Relaxed structures from a DFT study of interstitial K at the extrinsic stacking fault on (111) in Si (Fd-3m)

They can include metastable forms, forms that only their symmetry keeps from distorting, and reference structures, such as a clean host or a free molecule. Many lattices were held, and may come from another functional. Learned potentials proposed many of the starting structures, and made any amorphous part.

A periodic cell with the fault and a point defect at one site (1 K and 240 Si atoms, charge +1), relaxed in r2SCAN:
241
Lattice="11.54 -6.6626 0 0 13.3252 0 0 0 31.4439" pbc="T T T"
K 1.925 1.111 1.545
Si 9.583 -3.311 2.341
Si 7.728 0.002 2.335
Si 11.522 0.029 2.335
Si 9.601 3.301 2.335
Si 5.804 3.351 2.341
Si 3.866 6.692 2.335
Si 7.659 6.665 2.335
Si 1.924 9.955 2.341
Si 5.786 9.964 2.335
Si 4.033 -0.107 2.418
Si 1.923 3.546 2.418
Si 11.355 6.557 2.417
Si 9.631 -1.101 3.141
Si 7.694 2.206 3.141
Si 11.527 2.229 3.141
Si 5.757 5.561 3.141
Si 3.861 8.891 3.141
Si 7.693 8.868 3.141
Si 11.464 -4.397 3.199
Si 5.905 -1.187 3.194
Si 3.924 2.266 3.2
Si 9.483 5.476 3.194
Si 1.924 5.708 3.194
Si 1.924 12.127 3.2
Si 11.525 -4.432 5.536
Si 5.791 -1.122 5.538
Si 9.617 -1.107 5.498
Si 3.863 2.23 5.536
Si 7.696 2.22 5.499
Si 11.537 2.22 5.498
Si 9.597 5.541 5.538
Si 1.924 5.576 5.538
Si 5.77 5.556 5.499
Si 3.85 8.883 5.498
Si 7.691 8.882 5.498
Si 1.924 12.197 5.536
Si 7.711 -2.23 6.305
Si 11.537 -2.207 6.299
Si 1.924 1.111 6.279
Si 5.784 1.107 6.299
Si 9.617 1.111 6.286
Si 7.677 4.433 6.305
Si 11.53 4.433 6.299
Si 3.85 4.456 6.299
Si 1.924 7.794 6.305
Si 5.77 7.774 6.286
Si 9.604 7.77 6.299
Si 3.857 11.095 6.299
Si 3.852 -2.223 8.65
Si 1.923 1.111 8.635
Si 5.775 1.108 8.65
Si 9.617 1.111 8.641
Si 0.001 4.448 8.65
Si 3.846 4.448 8.65
Si 11.535 4.44 8.65
Si 5.77 7.774 8.641
Si 9.612 7.77 8.65
Si 7.702 -2.225 8.654
Si 7.685 4.437 8.654
Si 1.923 7.784 8.654
Si 5.775 -3.333 9.427
Si 9.623 -3.334 9.43
Si 0 0.001 9.421
Si 3.847 0.001 9.42
Si 7.698 -0.002 9.427
Si 1.924 3.332 9.42
Si 5.765 3.329 9.431
Si 9.612 3.329 9.427
Si 0 6.669 9.427
Si 3.847 6.669 9.427
Si 7.689 6.661 9.427
Si 1.924 10.001 9.43
Si 5.772 -3.332 11.776
Si 9.619 -3.332 11.778
Si 0.001 0.001 11.772
Si 3.846 0.001 11.772
Si 7.695 0 11.776
Si 1.923 3.331 11.772
Si 5.767 3.33 11.778
Si 9.615 3.331 11.776
Si 0 6.665 11.776
Si 3.847 6.665 11.776
Si 7.692 6.662 11.776
Si 1.923 9.997 11.778
Si 7.695 -4.442 12.558
Si 1.923 -1.108 12.558
Si 5.77 -1.11 12.555
Si 9.618 -1.11 12.558
Si 0.002 2.22 12.558
Si 3.845 2.221 12.558
Si 7.692 2.221 12.558
Si 1.924 5.553 12.555
Si 5.769 5.552 12.558
Si 9.617 5.553 12.555
Si 0 8.885 12.558
Si 3.847 8.886 12.558
Si 7.694 -4.441 14.928
Si 1.924 -1.109 14.928
Si 5.77 -1.109 14.926
Si 9.617 -1.11 14.928
Si 0.001 2.221 14.928
Si 3.846 2.221 14.928
Si 7.693 2.222 14.928
Si 1.924 5.552 14.926
Si 5.77 5.553 14.928
Si 9.617 5.553 14.926
Si 0 8.884 14.928
Si 3.847 8.884 14.928
Si 5.77 -3.331 15.709
Si 9.617 -3.331 15.71
Si 0 0.001 15.71
Si 3.847 0.001 15.71
Si 7.693 0.001 15.709
Si 1.923 3.332 15.71
Si 5.769 3.332 15.71
Si 9.617 3.332 15.709
Si 0 6.663 15.709
Si 3.847 6.663 15.709
Si 7.694 6.663 15.709
Si 1.923 9.995 15.709
Si 5.77 -3.331 18.056
Si 9.617 -3.33 18.057
Si 0.001 0.001 18.058
Si 3.847 0.001 18.058
Si 7.694 0.001 18.056
Si 1.924 3.332 18.058
Si 5.771 3.332 18.057
Si 9.618 3.332 18.056
Si 0 6.663 18.056
Si 3.848 6.663 18.056
Si 7.694 6.664 18.056
Si 1.924 9.995 18.057
Si 9.617 -5.551 18.839
Si 3.847 -2.22 18.838
Si 7.692 -2.219 18.837
Si 1.924 1.111 18.841
Si 5.77 1.111 18.839
Si 9.617 1.111 18.839
Si 0 4.443 18.839
Si 3.847 4.443 18.839
Si 7.695 4.443 18.837
Si 1.924 7.772 18.836
Si 5.77 7.774 18.839
Si 0 11.105 18.838
Si 9.617 -5.551 21.208
Si 3.847 -2.221 21.208
Si 7.69 -2.218 21.206
Si 1.924 1.111 21.212
Si 5.771 1.112 21.208
Si 9.617 1.111 21.21
Si 0 4.443 21.208
Si 3.848 4.443 21.208
Si 7.697 4.445 21.206
Si 1.924 7.77 21.205
Si 5.77 7.774 21.21
Si 0.001 11.104 21.208
Si 5.769 -3.33 21.992
Si 9.612 -3.328 21.985
Si -0.001 0 21.993
Si 3.848 0 21.993
Si 7.693 0.002 21.992
Si 1.924 3.334 21.993
Si 5.775 3.335 21.985
Si 9.618 3.333 21.992
Si 0 6.662 21.992
Si 3.848 6.662 21.992
Si 7.695 6.664 21.992
Si 1.924 9.989 21.985
Si 5.768 -3.33 24.343
Si 9.606 -3.325 24.332
Si 3.85 -0.001 24.343
Si 7.692 0.003 24.342
Si 1.923 3.335 24.343
Si 5.781 3.338 24.332
Si 9.62 3.332 24.342
Si -0.001 6.661 24.343
Si 3.848 6.661 24.342
Si 7.695 6.665 24.342
Si 11.537 6.662 24.343
Si 1.924 9.982 24.332
Si 7.69 -4.439 25.122
Si 11.528 -4.434 25.103
Si 5.772 -1.111 25.127
Si 9.613 -1.107 25.122
Si 3.859 2.229 25.103
Si 7.698 2.224 25.122
Si 1.924 5.555 25.127
Si 5.774 5.555 25.122
Si 9.615 5.552 25.127
Si 0 8.88 25.122
Si 3.847 8.88 25.122
Si 1.924 12.201 25.103
Si 11.511 -4.425 27.449
Si 3.875 2.238 27.449
Si 1.923 12.182 27.449
Si 7.686 -4.437 27.475
Si 5.774 -1.112 27.481
Si 9.61 -1.106 27.475
Si 7.701 2.225 27.475
Si 1.924 5.557 27.481
Si 5.777 5.557 27.475
Si 9.613 5.55 27.481
Si 0 8.876 27.475
Si 3.847 8.876 27.475
Si 1.923 1.111 28.103
Si 7.695 -2.221 28.271
Si 11.534 -2.21 28.254
Si 5.782 1.112 28.254
Si 9.617 1.111 28.269
Si 7.692 4.441 28.271
Si 11.535 4.432 28.254
Si 3.854 4.452 28.254
Si 1.924 7.776 28.271
Si 5.77 7.774 28.269
Si 9.605 7.774 28.254
Si 3.852 11.094 28.254
Si 1.923 1.111 30.402
Si 7.701 -2.225 30.628
Si 11.515 -2.187 30.607
Si 5.812 1.116 30.607
Si 9.617 1.111 30.627
Si 7.686 4.438 30.628
Si 11.524 4.404 30.608
Si 3.872 4.475 30.608
Si 1.924 7.782 30.628
Si 5.77 7.773 30.627
Si 9.575 7.778 30.608
Si 3.863 11.066 30.607
Si 5.787 -3.341 31.421
Si 9.621 -3.333 31.424
Si 3.93 -0.047 31.355
Si 7.711 -0.009 31.421
Si 5.766 3.329 31.424
Si 9.6 3.322 31.421
Si 1.923 3.427 31.355
Si 11.458 6.616 31.355
Si 0 6.683 31.421
Si 3.847 6.683 31.421
Si 7.676 6.653 31.421
Si 1.924 10 31.424

A periodic cell with the fault and a point defect at one site (1 K and 240 Si atoms, charge +1), relaxed in r2SCAN:
241
Lattice="11.54 -6.6626 0 0 13.3252 0 0 0 31.4439" pbc="T T T"
K 3.843 2.217 0.778
Si 9.596 -3.323 2.347
Si 0.001 0.002 2.345
Si 7.685 0.001 2.344
Si 11.519 0.009 2.347
Si 9.63 3.34 2.347
Si 3.843 6.656 2.345
Si 7.706 6.671 2.347
Si 1.919 9.973 2.347
Si 5.767 9.973 2.347
Si 3.843 -0.096 2.413
Si 1.838 3.378 2.412
Si 5.848 3.377 2.412
Si 9.605 -1.107 3.139
Si 11.536 2.22 3.14
Si 9.621 5.556 3.139
Si 3.843 8.874 3.139
Si 7.69 8.882 3.14
Si 11.496 -4.447 3.16
Si 5.791 -1.145 3.16
Si 7.731 2.215 3.16
Si 1.903 5.589 3.16
Si 5.783 5.589 3.16
Si 1.895 12.18 3.161
Si 3.843 2.22 3.365
Si 11.524 -4.443 5.513
Si 5.773 -1.122 5.513
Si 9.611 -1.11 5.496
Si 7.701 2.219 5.513
Si 11.536 2.22 5.498
Si 1.914 5.562 5.513
Si 5.772 5.562 5.513
Si 9.614 5.552 5.496
Si 3.843 8.88 5.496
Si 7.69 8.882 5.498
Si 1.913 12.204 5.514
Si 3.843 2.22 5.664
Si 7.697 -2.226 6.292
Si 11.532 -2.219 6.287
Si 1.891 1.093 6.318
Si 5.795 1.093 6.317
Si 9.62 1.106 6.292
Si 7.694 4.443 6.287
Si 11.529 4.437 6.293
Si 3.843 4.474 6.318
Si 1.919 7.781 6.293
Si 5.767 7.78 6.292
Si 9.606 7.768 6.292
Si 3.843 11.099 6.287
Si 7.693 -2.224 8.645
Si 11.534 -2.221 8.641
Si 9.617 1.108 8.645
Si 7.691 4.442 8.641
Si 11.532 4.438 8.645
Si 1.919 7.777 8.645
Si 5.766 7.777 8.645
Si 9.609 7.77 8.645
Si 3.843 11.101 8.641
Si 1.907 1.102 8.664
Si 5.779 1.103 8.664
Si 3.843 4.455 8.664
Si 5.767 -3.33 9.425
Si 9.615 -3.334 9.425
Si 3.843 -0.004 9.424
Si 7.7 -0.007 9.434
Si 1.917 3.332 9.424
Si 5.769 3.332 9.424
Si 9.611 3.328 9.425
Si -0.001 6.662 9.425
Si 3.843 6.674 9.434
Si 7.687 6.662 9.425
Si 11.526 6.656 9.434
Si 1.919 9.996 9.425
Si 9.614 -3.333 11.775
Si 3.843 -0.002 11.774
Si 7.694 -0.004 11.781
Si 11.537 -0.001 11.775
Si 1.918 3.331 11.774
Si 5.767 3.331 11.774
Si 9.612 3.329 11.775
Si 3.843 6.667 11.781
Si 7.688 6.661 11.775
Si 11.531 6.659 11.781
Si 1.919 9.994 11.775
Si 5.766 9.994 11.775
Si 11.536 -4.444 12.558
Si 5.767 -1.111 12.558
Si 9.616 -1.114 12.561
Si 3.843 2.22 12.555
Si 7.69 2.219 12.558
Si 11.536 2.22 12.557
Si 9.609 5.549 12.561
Si 1.92 5.552 12.558
Si 5.766 5.552 12.558
Si 3.843 8.887 12.561
Si 7.69 8.882 12.557
Si 1.919 12.214 12.558
Si 11.536 -4.443 14.928
Si 5.766 -1.112 14.928
Si 9.614 -1.113 14.93
Si 3.843 2.219 14.926
Si 7.69 2.219 14.928
Si 11.536 2.219 14.928
Si 9.612 5.55 14.93
Si 1.92 5.551 14.928
Si 5.766 5.551 14.928
Si 3.843 8.883 14.93
Si 7.69 8.882 14.928
Si 1.92 12.213 14.928
Si 9.613 -3.334 15.711
Si 3.843 -0.001 15.709
Si 7.69 -0.002 15.71
Si 11.537 -0.002 15.711
Si 1.92 3.329 15.709
Si 5.766 3.33 15.709
Si 9.613 3.329 15.711
Si 3.843 6.661 15.71
Si 7.689 6.661 15.711
Si 11.536 6.661 15.71
Si 1.919 9.993 15.711
Si 5.767 9.993 15.711
Si 9.614 -3.333 18.058
Si 3.844 -0.002 18.057
Si 7.69 -0.002 18.058
Si 11.537 -0.002 18.058
Si 1.92 3.329 18.057
Si 5.767 3.329 18.057
Si 9.613 3.329 18.058
Si 3.844 6.66 18.058
Si 7.69 6.661 18.058
Si 11.537 6.661 18.058
Si 1.92 9.992 18.058
Si 5.767 9.992 18.058
Si 7.69 -2.223 18.839
Si 11.537 -2.223 18.841
Si 1.921 1.109 18.839
Si 5.766 1.109 18.839
Si 9.613 1.108 18.839
Si 3.843 4.439 18.839
Si 7.69 4.44 18.84
Si 11.537 4.44 18.839
Si 1.92 7.771 18.839
Si 5.767 7.771 18.839
Si 9.614 7.771 18.839
Si 3.843 11.103 18.841
Si 7.689 -2.223 21.209
Si 11.537 -2.223 21.212
Si 1.922 1.109 21.209
Si 5.765 1.109 21.209
Si 9.613 1.109 21.208
Si 3.843 4.437 21.209
Si 7.69 4.439 21.211
Si 11.538 4.44 21.208
Si 1.92 7.769 21.209
Si 5.767 7.769 21.208
Si 9.615 7.771 21.209
Si 3.844 11.102 21.212
Si 9.612 -3.333 21.992
Si 0 -0.001 21.989
Si 3.844 -0.002 21.996
Si 7.688 -0.001 21.989
Si 11.536 -0.001 21.992
Si 1.921 3.329 21.996
Si 5.767 3.329 21.996
Si 9.615 3.33 21.991
Si 3.844 6.657 21.989
Si 7.692 6.661 21.991
Si 1.92 9.99 21.992
Si 5.767 9.99 21.992
Si 9.609 -3.331 24.341
Si 0.002 0.001 24.337
Si 3.843 -0.003 24.348
Si 7.685 0.001 24.337
Si 11.532 0 24.341
Si 1.92 3.329 24.348
Si 5.767 3.329 24.347
Si 9.618 3.331 24.34
Si 3.843 6.654 24.337
Si 7.694 6.663 24.34
Si 1.92 9.986 24.341
Si 5.767 9.986 24.341
Si 11.532 -4.441 25.119
Si 5.766 -1.119 25.118
Si 9.605 -1.108 25.114
Si 3.843 2.218 25.133
Si 7.695 2.222 25.118
Si 11.537 2.219 25.127
Si 1.915 5.552 25.118
Si 5.772 5.552 25.118
Si 9.622 5.555 25.114
Si 3.844 8.871 25.114
Si 7.69 8.881 25.127
Si 1.921 12.206 25.119
Si 11.524 -4.44 27.47
Si 5.77 -1.127 27.469
Si 9.596 -1.103 27.463
Si 3.843 2.218 27.489
Si 7.703 2.222 27.469
Si 11.536 2.219 27.481
Si 1.91 5.559 27.47
Si 5.776 5.559 27.47
Si 9.63 5.559 27.463
Si 3.843 8.861 27.463
Si 7.69 8.881 27.481
Si 1.917 12.199 27.47
Si 11.516 -2.211 28.231
Si 1.904 1.099 28.233
Si 5.782 1.099 28.232
Si 3.843 4.457 28.233
Si 7.71 4.451 28.231
Si 3.843 11.078 28.231
Si 7.69 -2.227 28.269
Si 9.616 1.11 28.269
Si 11.537 4.436 28.269
Si 1.917 7.772 28.269
Si 5.769 7.772 28.269
Si 9.611 7.772 28.269
Si 9.612 -5.539 30.626
Si 7.677 -2.232 30.626
Si 11.402 -2.145 30.575
Si 1.842 1.064 30.57
Si 5.844 1.063 30.569
Si 9.613 1.124 30.626
Si 3.843 4.529 30.569
Si 7.823 4.517 30.575
Si 1.905 7.764 30.626
Si 5.78 7.763 30.626
Si 3.843 10.946 30.575
Si 0.009 11.094 30.626
Si 3.843 -0.217 31.35
Si 5.951 3.436 31.35
Si 9.579 -3.335 31.433
Si 7.724 -0.022 31.428
Si 11.521 0.029 31.433
Si 9.648 3.328 31.433
Si 1.735 3.437 31.351
Si 11.502 6.641 31.428
Si 3.843 6.701 31.428
Si 7.706 6.692 31.433
Si 1.901 9.963 31.433
Si 5.786 9.963 31.433

A periodic cell with the fault and a point defect at one site (1 K and 240 Si atoms, charge +1), relaxed in r2SCAN:
241
Lattice="11.54 -6.6626 0 0 13.3252 0 0 0 31.4439" pbc="T T T"
Si 5.774 -3.328 2.345
Si 9.621 -3.329 2.345
Si 0.004 0.003 2.343
Si 3.851 0.004 2.346
Si 7.697 0.003 2.343
Si 1.929 3.333 2.346
Si 5.773 3.333 2.346
Si 9.621 3.334 2.345
Si 0.004 6.666 2.345
Si 3.851 6.665 2.343
Si 7.697 6.666 2.345
Si 1.927 9.997 2.345
Si 7.698 -4.439 3.126
Si 1.928 -1.107 3.125
Si 5.774 -1.107 3.125
Si 9.621 -1.108 3.124
Si 0.005 2.224 3.125
Si 3.851 2.224 3.128
Si 7.697 2.224 3.125
Si 1.928 5.555 3.125
Si 5.774 5.555 3.125
Si 9.621 5.555 3.124
Si 0.004 8.886 3.125
Si 3.851 8.886 3.124
Si 7.697 -4.439 5.478
Si 1.927 -1.107 5.478
Si 5.774 -1.107 5.478
Si 9.621 -1.108 5.477
Si 0.004 2.223 5.478
Si 3.851 2.224 5.48
Si 7.697 2.223 5.478
Si 1.928 5.555 5.478
Si 5.774 5.555 5.478
Si 9.62 5.555 5.477
Si 0.004 8.886 5.478
Si 3.851 8.887 5.477
Si 9.621 -5.55 6.257
Si 3.851 -2.217 6.258
Si 7.698 -2.218 6.257
Si 1.927 1.113 6.26
Si 5.774 1.113 6.26
Si 9.621 1.113 6.257
Si 0.005 4.444 6.258
Si 3.851 4.445 6.26
Si 7.697 4.444 6.259
Si 1.928 7.776 6.257
Si 5.774 7.776 6.257
Si 0.004 11.108 6.257
Si 9.62 -5.551 8.61
Si 3.85 -2.217 8.612
Si 7.698 -2.218 8.61
Si 1.926 1.113 8.613
Si 5.774 1.113 8.613
Si 9.62 1.112 8.61
Si 0.004 4.444 8.612
Si 3.85 4.445 8.613
Si 7.696 4.444 8.612
Si 1.928 7.776 8.61
Si 5.772 7.776 8.61
Si 0.002 11.107 8.61
Si 5.775 -3.328 9.389
Si 9.62 -3.331 9.389
Si 0.003 0.002 9.393
Si 3.85 0.003 9.394
Si 7.698 0.002 9.393
Si 1.928 3.333 9.394
Si 5.773 3.333 9.395
Si 9.62 3.332 9.389
Si 0.005 6.666 9.389
Si 3.85 6.666 9.393
Si 7.695 6.666 9.389
Si 1.925 9.998 9.389
Si 5.776 -3.328 11.739
Si 9.62 -3.333 11.739
Si 0 0 11.745
Si 3.85 0.003 11.747
Si 7.699 0 11.745
Si 1.927 3.333 11.747
Si 5.773 3.333 11.747
Si 9.619 3.33 11.739
Si 0.006 6.667 11.739
Si 3.85 6.668 11.745
Si 7.693 6.666 11.739
Si 1.923 9.998 11.739
Si 7.697 -4.44 12.529
Si 1.925 -1.108 12.528
Si 5.775 -1.109 12.528
Si 9.627 -1.113 12.519
Si 0.002 2.222 12.528
Si 3.85 2.223 12.535
Si 7.697 2.222 12.528
Si 1.927 5.556 12.528
Si 5.772 5.556 12.528
Si 9.613 5.55 12.519
Si 0.003 8.886 12.529
Si 3.85 8.894 12.519
Si 7.697 -4.44 14.902
Si 11.538 -4.441 14.9
Si 5.778 -1.112 14.9
Si 9.636 -1.117 14.887
Si 3.85 2.223 14.911
Si 7.702 2.222 14.901
Si 9.604 5.545 14.887
Si 1.926 5.56 14.9
Si 5.775 5.56 14.901
Si 0.003 8.886 14.902
Si 3.85 8.905 14.887
Si 1.923 12.213 14.9
Si 5.776 -3.329 15.692
Si 9.619 -3.332 15.692
Si 3.85 -0.003 15.683
Si 7.715 -0.009 15.657
Si 1.922 3.336 15.684
Si 5.778 3.336 15.684
Si 9.621 3.331 15.692
Si 0.005 6.667 15.692
Si 3.85 6.687 15.657
Si 7.695 6.667 15.692
Si 11.525 6.654 15.657
Si 1.924 9.997 15.692
Si 5.783 -3.319 18.044
Si 9.625 -3.341 18.044
Si 7.799 -0.056 17.996
Si 3.851 -0.035 18.03
Si 9.617 3.322 18.045
Si 1.895 3.353 18.03
Si 5.806 3.353 18.031
Si 11.443 6.607 17.996
Si 0.017 6.668 18.044
Si 7.685 6.668 18.045
Si 3.851 6.782 17.996
Si 1.919 10.006 18.044
Si 7.712 -2.24 18.845
Si 11.528 -2.209 18.845
Si 1.782 1.029 18.786
Si 5.92 1.029 18.786
Si 9.647 1.111 18.845
Si 11.529 4.423 18.845
Si 7.713 4.454 18.845
Si 3.85 4.613 18.787
Si 1.916 7.799 18.845
Si 5.785 7.8 18.845
Si 9.594 7.773 18.845
Si 3.85 11.089 18.845
K 3.852 2.224 20.031
Si 7.712 -2.24 21.22
Si 11.528 -2.209 21.22
Si 9.647 1.111 21.22
Si 11.529 4.423 21.22
Si 7.713 4.454 21.22
Si 1.916 7.799 21.22
Si 5.785 7.8 21.22
Si 9.595 7.774 21.22
Si 3.851 11.089 21.22
Si 1.783 1.03 21.28
Si 5.92 1.029 21.281
Si 3.851 4.612 21.282
Si 5.783 -3.318 22.022
Si 9.625 -3.341 22.022
Si 3.851 -0.034 22.036
Si 9.617 3.322 22.022
Si 1.895 3.353 22.036
Si 5.807 3.353 22.037
Si 0.017 6.668 22.022
Si 7.685 6.668 22.022
Si 1.919 10.007 22.022
Si 7.799 -0.055 22.071
Si 11.444 6.607 22.071
Si 3.851 6.782 22.071
Si 5.776 -3.328 24.377
Si 9.62 -3.331 24.377
Si 3.851 -0.003 24.385
Si 7.716 -0.008 24.413
Si 1.923 3.337 24.385
Si 5.778 3.337 24.386
Si 9.621 3.331 24.377
Si 0.006 6.667 24.377
Si 3.851 6.687 24.413
Si 7.695 6.667 24.377
Si 11.525 6.655 24.413
Si 1.925 9.997 24.377
Si 7.697 -4.439 25.162
Si 1.924 -1.111 25.166
Si 5.778 -1.111 25.165
Si 9.637 -1.117 25.179
Si -0.001 2.223 25.166
Si 3.851 2.223 25.155
Si 7.703 2.223 25.166
Si 9.605 5.546 25.179
Si 1.926 5.56 25.166
Si 5.776 5.56 25.166
Si 0.004 8.886 25.162
Si 3.851 8.905 25.179
Si 7.697 -4.439 27.516
Si 1.926 -1.108 27.52
Si 5.775 -1.108 27.52
Si 9.629 -1.112 27.529
Si 0.003 2.223 27.52
Si 3.851 2.224 27.512
Si 7.698 2.223 27.52
Si 1.927 5.556 27.52
Si 5.774 5.556 27.52
Si 9.613 5.55 27.528
Si 0.004 8.886 27.516
Si 3.851 8.895 27.528
Si 9.619 -5.55 28.3
Si 3.851 -2.212 28.308
Si 7.699 -2.219 28.3
Si 1.928 1.114 28.298
Si 5.774 1.113 28.297
Si 9.623 1.112 28.3
Si 0.009 4.442 28.308
Si 3.851 4.444 28.297
Si 7.692 4.442 28.308
Si 1.927 7.778 28.3
Si 5.774 7.778 28.3
Si 0.002 11.106 28.3
Si 9.62 -5.549 30.654
Si 3.851 -2.215 30.659
Si 7.698 -2.218 30.654
Si 1.928 1.114 30.652
Si 5.774 1.114 30.652
Si 9.621 1.113 30.654
Si 0.007 4.443 30.659
Si 3.851 4.444 30.652
Si 7.695 4.443 30.659
Si 1.927 7.776 30.654
Si 5.774 7.776 30.654
Si 0.004 11.107 30.654
Si 5.774 -3.328 31.436
Si 9.621 -3.329 31.436
Si 0.004 0.003 31.434
Si 3.851 0.005 31.437
Si 7.697 0.003 31.434
Si 1.93 3.333 31.437
Si 5.772 3.333 31.437
Si 9.621 3.334 31.436
Si 0.005 6.666 31.436
Si 3.851 6.665 31.434
Si 7.697 6.666 31.436
Si 1.927 9.997 31.436
